Relaxed structures: P21/c Bi2O3(010) on I4/mmm Ba2ZrO4(110)

1 cell of Bi2O3(010) on 1 of Ba2ZrO4(110), with [100] along [1-10]; the film is strained by +0.8% and −2.3% in the plane and +0.5% along its normal. The learned potential PET-MAD placed the film on the substrate, for up to three pairs of terminations. DFT then relaxed up to 6 Å on each side of the interface, with the rest of the substrate held and the rest of the film rigid, and the same atoms of each slab alone.

The interface (14 Ba, 20 Bi, 58 O and 7 Zr atoms), relaxed in r2SCAN+rVV10:
99
Lattice="5.9137 0 0 -2.9569 6.7154 0 0 0 56" pbc="T T F"
O 3.986 0.004 7.494
Zr 5.638 0.001 8.536
O 0.184 2.02 8.526
O 3.141 4.7 8.515
Ba 2.83 2.055 8.574
Ba -0.126 4.666 8.57
O 1.611 0 9.915
O 1.638 6.713 10.212
Zr 2.928 0 11.487
Ba 0.01 1.976 11.532
O 2.961 2.127 11.479
O -0.003 4.588 11.479
Ba 2.972 4.741 11.533
O 1.478 0 12.996
O 4.435 0 12.996
Zr 0 0 14.475
Ba 2.957 1.982 14.475
O 0 2.119 14.475
O 2.957 4.597 14.475
Ba 0 4.733 14.475
O 1.478 0 15.953
O 4.435 0 15.953
Zr 2.957 0 17.431
Ba 0 1.982 17.431
O 2.957 2.119 17.431
O 0 4.597 17.431
Ba 2.957 4.733 17.431
O 1.478 0 18.91
O 4.435 0 18.91
Zr 0 0 20.388
Ba 2.957 1.982 20.388
O 0 2.119 20.388
O 2.957 4.597 20.388
Ba 0 4.733 20.388
O 1.478 0 21.867
O 4.435 0 21.867
Ba -0.005 1.944 23.328
Ba 2.98 4.768 23.345
Zr 2.964 0.035 23.363
O 2.965 2.127 23.365
O -0.042 4.602 23.355
O 1.512 6.641 24.793
O 1.536 0.046 24.909
O -0.167 2.095 26.009
Ba 0.002 4.628 26.005
O 3.129 4.675 26.213
Ba 2.977 2.032 26.268
Zr 5.894 0.036 26.394
O 1.249 6.641 27.651
O 1.342 0.503 27.951
Bi -0.207 6.161 29.065
O 3.429 1.014 30.324
Bi 3.543 3.648 30.525
O 1.633 5.078 30.635
Bi 5.365 0.51 31.041
O -0.471 2.74 31.331
O -1.367 5.289 31.481
O 2.569 3.144 32.336
Bi 0.566 4.368 32.315
O 4.39 0.155 32.97
Bi 2.161 1.007 33.22
O 0.288 2.03 34.444
Bi 4.045 3.796 34.368
O -1.713 6.125 34.539
O 3.051 1.829 34.994
Bi 5.191 0.07 35.093
O 2.138 4.452 35.083
Bi 1.135 2.846 36.232
O -0.84 3.889 36.342
O 0.638 0.532 37.146
Bi -0.343 6.204 37.255
O 3.616 1.095 38.406
Bi 3.712 3.429 38.394
O 1.572 5.187 38.494
O -1.19 5.388 39.043
Bi 5.542 0.429 39.145
O -0.277 2.763 39.133
Bi 0.726 4.37 40.282
O 2.701 3.326 40.392
O 1.223 6.683 41.195
Bi 2.205 1.012 41.305
Bi 4.063 3.787 42.443
O 0.288 2.03 42.544
O -1.755 6.121 42.454
O 3.051 1.829 43.093
Bi 5.191 0.07 43.193
O 2.138 4.452 43.182
Bi 1.132 2.871 44.314
O -0.797 3.91 44.403
O 0.589 0.55 45.367
Bi -0.345 6.136 45.416
O 3.688 1.016 46.529
Bi 3.614 3.305 46.614
O 1.476 5.138 46.585
O -1.305 5.334 47.11
Bi 5.598 0.342 47.251
O -0.332 2.707 47.401
O 2.541 3.259 48.436
Bi 0.708 4.253 48.369

The strained slab of P21/c Bi2O3(010) alone (20 Bi and 30 O atoms), relaxed in r2SCAN+rVV10:
50
Lattice="5.9137 0 0 -2.9569 6.7154 0 0 0 33.6" pbc="T T F"
O 0.798 0.616 7.153
Bi -0.315 6.344 7.225
O 3.665 1.183 8.188
Bi 3.656 3.55 8.326
O 1.664 5.284 8.47
Bi 5.636 0.589 8.967
O -0.342 2.885 9.02
O -1.099 5.468 9.011
O 2.739 3.34 10.192
Bi 0.729 4.461 10.168
O 1.169 6.702 11.173
Bi 2.201 1.016 11.257
Bi 4.065 3.814 12.399
O -1.762 6.158 12.396
O 0.278 2.068 12.475
O 3.041 1.866 13.025
Bi 5.181 0.108 13.124
O 2.128 4.49 13.114
Bi 1.125 2.884 14.263
O -0.85 3.927 14.373
O 0.628 0.57 15.177
Bi -0.353 6.242 15.286
O 3.606 1.133 16.436
Bi 3.702 3.467 16.425
O 1.562 5.225 16.525
O -1.2 5.426 17.073
Bi 5.532 0.467 17.175
O -0.287 2.801 17.163
Bi 0.716 4.407 18.312
O 2.692 3.364 18.423
O 4.17 0.005 19.226
Bi 2.195 1.049 19.336
Bi 4.054 3.825 20.474
O -1.765 6.159 20.485
O 0.278 2.068 20.575
O 3.041 1.866 21.124
Bi 5.181 0.108 21.224
O 2.128 4.49 21.213
Bi 1.122 2.909 22.345
O -0.807 3.948 22.434
O 0.579 0.588 23.398
Bi -0.355 6.173 23.447
O 3.678 1.054 24.56
Bi 3.605 3.343 24.645
O 1.467 5.175 24.615
O -1.315 5.371 25.141
Bi 5.588 0.38 25.282
O -0.342 2.744 25.432
Bi 0.698 4.291 26.4
O 2.531 3.297 26.467
